Relaxed structures: Fm-3m CaF2(111) on R-3m CdCl2(0001)

7 cells of CaF2(111) on 7 of CdCl2(0001), with [3-2-1] along [41-50]; the film is strained by +0.1% and +0.1% in the plane and +0.0% along its normal. The learned potential PET-MAD placed the film on the substrate, for up to three pairs of terminations. DFT then relaxed up to 6 Å on each side of the interface, with the rest of the substrate held and the rest of the film rigid, and the same atoms of each slab alone.

The interface (42 Ca, 28 Cd, 56 Cl and 84 F atoms), relaxed in r2SCAN+rVV10:
210
Lattice="-1.9201 9.977 0 -7.6803 -6.6513 0 0 0 53.76" pbc="T T F"
Cl -7.683 -2.219 6.699
Cl -3.843 -2.219 6.699
Cl -5.763 1.107 6.699
Cl -1.923 1.107 6.699
Cl -7.683 4.432 6.699
Cl -3.843 4.432 6.699
Cl -1.923 7.758 6.699
Cd -5.762 -3.326 8.143
Cd -7.682 -0.001 8.143
Cd -3.842 -0.001 8.143
Cd -0.002 -0.001 8.143
Cd -5.762 3.325 8.143
Cd -1.922 3.325 8.143
Cd -3.842 6.65 8.143
Cl -7.683 -4.435 9.578
Cl -5.763 -1.109 9.578
Cl -1.923 -1.109 9.578
Cl -7.683 2.217 9.578
Cl -3.843 2.217 9.578
Cl -5.763 5.542 9.578
Cl -1.923 5.542 9.578
Cl -5.76 -3.326 12.54
Cl -7.68 0 12.54
Cl -3.84 0 12.54
Cl 0 0 12.54
Cl -5.76 3.326 12.54
Cl -1.92 3.326 12.54
Cl -3.84 6.651 12.54
Cd -7.68 -4.434 13.979
Cd -5.76 -1.109 13.979
Cd -1.92 -1.109 13.979
Cd -7.68 2.217 13.979
Cd -3.84 2.217 13.979
Cd -5.76 5.543 13.979
Cd -1.92 5.543 13.979
Cl -7.68 -2.217 15.419
Cl -3.84 -2.217 15.419
Cl -5.76 1.109 15.419
Cl -1.92 1.109 15.419
Cl -7.68 4.434 15.419
Cl -3.84 4.434 15.419
Cl -1.92 7.76 15.419
Cl -7.68 -4.434 18.332
Cl -5.76 -1.109 18.332
Cl -1.92 -1.109 18.332
Cl -7.68 2.217 18.332
Cl -3.84 2.217 18.332
Cl -5.76 5.543 18.332
Cl -1.92 5.543 18.332
Cd -7.68 -2.217 19.772
Cd -3.84 -2.217 19.772
Cd -5.76 1.109 19.772
Cd -1.92 1.109 19.772
Cd -7.68 4.434 19.772
Cd -3.84 4.434 19.772
Cd -1.92 7.76 19.772
Cl -5.76 -3.326 21.211
Cl -7.68 0 21.211
Cl -3.84 0 21.211
Cl 0 0 21.211
Cl -5.76 3.326 21.211
Cl -1.92 3.326 21.211
Cl -3.84 6.651 21.211
Cl -3.859 -2.188 24.148
Cl -3.846 4.4 24.148
Cl -7.679 -2.23 24.183
Cl -5.763 1.104 24.165
Cl -1.91 1.111 24.194
Cl -7.702 4.435 24.189
Cl -1.886 7.771 24.154
Cd -3.836 6.652 25.508
Cd -5.773 -3.308 25.619
Cd -7.675 -0.003 25.603
Cd -3.84 0.002 25.609
Cd -9.584 3.326 25.646
Cd -5.768 3.322 25.593
Cd -1.93 3.304 25.627
Cl -1.887 -1.136 27.008
Cl -1.948 5.519 26.989
Cl -5.758 5.581 26.978
Cl -7.684 -4.429 27.089
Cl -5.755 -1.087 27.056
Cl -7.663 2.206 27.061
Cl -3.872 2.208 27.053
F -6.454 -2.656 29.808
F -5.91 1.148 29.799
F -2.336 2.59 29.81
F -8.939 3.52 29.798
F -2.927 -1.227 29.853
F -5.348 4.93 29.872
F -1.793 6.404 29.865
Ca -7.83 -4.392 30.584
Ca -4.272 -2.972 30.622
Ca -7.277 -0.588 30.612
Ca -3.723 0.84 30.608
Ca -6.738 3.2 30.608
Ca -3.16 4.635 30.625
Ca -2.627 8.445 30.616
F -5.647 -4.717 31.388
F -5.102 -0.905 31.402
F -1.527 0.525 31.386
F -8.099 1.477 31.398
F -4.536 2.879 31.4
F -0.964 4.319 31.391
F -3.994 6.697 31.402
F -7.833 -4.392 32.931
F -4.272 -2.969 32.941
F -7.287 -0.589 32.942
F -3.717 0.83 32.94
F -6.733 3.211 32.939
F -3.167 4.633 32.941
F -2.621 8.441 32.939
Ca -5.642 -4.711 33.72
Ca -5.091 -0.907 33.725
Ca -1.524 0.521 33.719
Ca -8.107 1.469 33.724
Ca -4.541 2.892 33.724
Ca -0.972 4.316 33.721
Ca -3.993 6.695 33.724
F -6.462 -2.651 34.503
F -2.895 -1.225 34.502
F -5.913 1.151 34.503
F -2.346 2.576 34.503
F -8.931 3.527 34.503
F -5.364 4.952 34.502
F -1.8 6.378 34.502
F -5.638 -4.709 36.063
F -5.09 -0.908 36.063
F -1.524 0.517 36.063
F -8.107 1.468 36.063
F -4.541 2.893 36.063
F -0.975 4.318 36.063
F -3.993 6.694 36.063
Ca -6.461 -2.65 36.846
Ca -2.896 -1.225 36.846
Ca -5.913 1.151 36.846
Ca -2.347 2.576 36.846
Ca -8.93 3.526 36.846
Ca -5.364 4.952 36.846
Ca -1.798 6.377 36.846
F -7.833 -4.392 37.63
F -4.267 -2.967 37.63
F -7.284 -0.591 37.63
F -3.718 0.834 37.63
F -6.736 3.21 37.63
F -3.17 4.635 37.63
F -2.621 8.436 37.63
F -6.461 -2.65 39.195
F -2.896 -1.225 39.195
F -5.913 1.151 39.195
F -2.347 2.576 39.195
F -8.93 3.526 39.195
F -5.364 4.952 39.195
F -1.798 6.377 39.195
Ca -7.833 -4.392 39.978
Ca -4.267 -2.967 39.978
Ca -7.284 -0.591 39.978
Ca -3.718 0.834 39.978
Ca -6.736 3.21 39.978
Ca -3.17 4.635 39.978
Ca -2.621 8.436 39.978
F -5.638 -4.709 40.761
F -5.09 -0.908 40.761
F -1.524 0.517 40.761
F -8.107 1.468 40.761
F -4.541 2.893 40.761
F -0.975 4.318 40.761
F -3.993 6.694 40.761
F -7.832 -4.394 42.332
F -4.267 -2.969 42.332
F -7.284 -0.593 42.332
F -3.718 0.832 42.332
F -6.735 3.208 42.332
F -3.169 4.633 42.332
F -2.621 8.434 42.332
Ca -5.642 -4.71 43.12
Ca -5.094 -0.909 43.12
Ca -1.528 0.516 43.12
Ca -8.111 1.466 43.12
Ca -4.545 2.892 43.12
Ca -0.979 4.317 43.12
Ca -3.996 6.692 43.12
F -6.462 -2.653 43.903
F -2.896 -1.227 43.903
F -5.913 1.148 43.903
F -2.348 2.573 43.903
F -8.931 3.524 43.903
F -5.365 4.949 43.903
F -1.799 6.374 43.903
F -5.634 -4.711 45.446
F -5.085 -0.91 45.446
F -1.519 0.515 45.446
F -8.102 1.466 45.446
F -4.537 2.891 45.446
F -0.971 4.316 45.446
F -3.988 6.692 45.446
Ca -6.46 -2.654 46.234
Ca -2.894 -1.229 46.234
Ca -5.911 1.146 46.234
Ca -2.345 2.572 46.234
Ca -8.928 3.522 46.234
Ca -5.362 4.947 46.234
Ca -1.797 6.373 46.234
F -7.83 -4.394 47.044
F -4.264 -2.969 47.044
F -7.281 -0.594 47.044
F -3.715 0.832 47.044
F -6.732 3.207 47.044
F -3.167 4.632 47.044
F -2.618 8.433 47.044

The strained slab of Fm-3m CaF2(111) alone (42 Ca and 84 F atoms), relaxed in r2SCAN+rVV10:
126
Lattice="-1.9201 9.977 0 -7.6803 -6.6513 0 0 0 30.72" pbc="T T F"
F -6.462 -2.65 6.753
F -2.897 -1.224 6.754
F -5.914 1.15 6.754
F -2.348 2.576 6.754
F -8.931 3.526 6.753
F -5.365 4.951 6.754
F -1.799 6.376 6.753
Ca -7.834 -4.393 7.547
Ca -4.268 -2.967 7.547
Ca -7.285 -0.592 7.548
Ca -3.72 0.834 7.547
Ca -6.736 3.209 7.548
Ca -3.171 4.635 7.548
Ca -2.622 8.435 7.548
F -5.64 -4.709 8.335
F -5.092 -0.908 8.335
F -1.525 0.517 8.335
F -8.108 1.467 8.335
F -4.542 2.892 8.335
F -0.976 4.317 8.335
F -3.994 6.693 8.335
F -7.835 -4.392 9.878
F -4.269 -2.967 9.877
F -7.286 -0.591 9.878
F -3.72 0.833 9.878
F -6.737 3.209 9.878
F -3.171 4.634 9.878
F -2.623 8.435 9.878
Ca -5.641 -4.709 10.664
Ca -5.092 -0.909 10.664
Ca -1.526 0.517 10.664
Ca -8.109 1.467 10.664
Ca -4.544 2.892 10.664
Ca -0.978 4.318 10.664
Ca -3.995 6.693 10.664
F -6.464 -2.65 11.446
F -2.898 -1.225 11.446
F -5.915 1.15 11.446
F -2.349 2.576 11.445
F -8.932 3.526 11.446
F -5.366 4.951 11.445
F -1.801 6.376 11.446
F -5.642 -4.709 13.01
F -5.093 -0.909 13.01
F -1.527 0.517 13.01
F -8.11 1.467 13.01
F -4.545 2.892 13.01
F -0.979 4.317 13.01
F -3.996 6.693 13.01
Ca -6.465 -2.651 13.793
Ca -2.899 -1.225 13.793
Ca -5.916 1.15 13.793
Ca -2.35 2.575 13.793
Ca -8.933 3.526 13.793
Ca -5.367 4.951 13.793
Ca -1.802 6.376 13.793
F -7.836 -4.393 14.576
F -4.27 -2.967 14.576
F -7.287 -0.592 14.576
F -3.722 0.833 14.576
F -6.739 3.209 14.576
F -3.173 4.634 14.576
F -2.625 8.435 14.576
F -6.465 -2.651 16.142
F -2.899 -1.225 16.142
F -5.916 1.15 16.142
F -2.35 2.575 16.142
F -8.933 3.526 16.142
F -5.367 4.951 16.142
F -1.802 6.376 16.142
Ca -7.836 -4.393 16.925
Ca -4.27 -2.967 16.925
Ca -7.287 -0.592 16.925
Ca -3.722 0.833 16.925
Ca -6.739 3.209 16.925
Ca -3.173 4.634 16.925
Ca -2.625 8.435 16.925
F -5.642 -4.709 17.708
F -5.093 -0.909 17.708
F -1.527 0.517 17.708
F -8.11 1.467 17.708
F -4.545 2.892 17.708
F -0.979 4.317 17.708
F -3.996 6.693 17.708
F -7.836 -4.395 19.279
F -4.27 -2.969 19.279
F -7.287 -0.594 19.279
F -3.721 0.831 19.279
F -6.739 3.207 19.279
F -3.173 4.632 19.279
F -2.624 8.433 19.279
Ca -5.645 -4.711 20.066
Ca -5.097 -0.91 20.066
Ca -1.531 0.515 20.066
Ca -8.114 1.466 20.066
Ca -4.548 2.891 20.066
Ca -0.983 4.316 20.066
Ca -4 6.692 20.066
F -6.465 -2.653 20.85
F -2.9 -1.228 20.85
F -5.917 1.147 20.85
F -2.351 2.573 20.85
F -8.934 3.523 20.85
F -5.368 4.948 20.85
F -1.802 6.373 20.85
F -5.637 -4.712 22.392
F -5.088 -0.911 22.392
F -1.523 0.514 22.392
F -8.106 1.465 22.392
F -4.54 2.89 22.392
F -0.974 4.315 22.392
F -3.991 6.691 22.392
Ca -6.463 -2.655 23.181
Ca -2.897 -1.23 23.181
Ca -5.914 1.146 23.181
Ca -2.349 2.571 23.181
Ca -8.932 3.521 23.181
Ca -5.366 4.946 23.181
Ca -1.8 6.372 23.181
F -7.833 -4.395 23.99
F -4.267 -2.97 23.99
F -7.284 -0.594 23.99
F -3.719 0.831 23.99
F -6.736 3.206 23.99
F -3.17 4.632 23.99
F -2.621 8.432 23.99
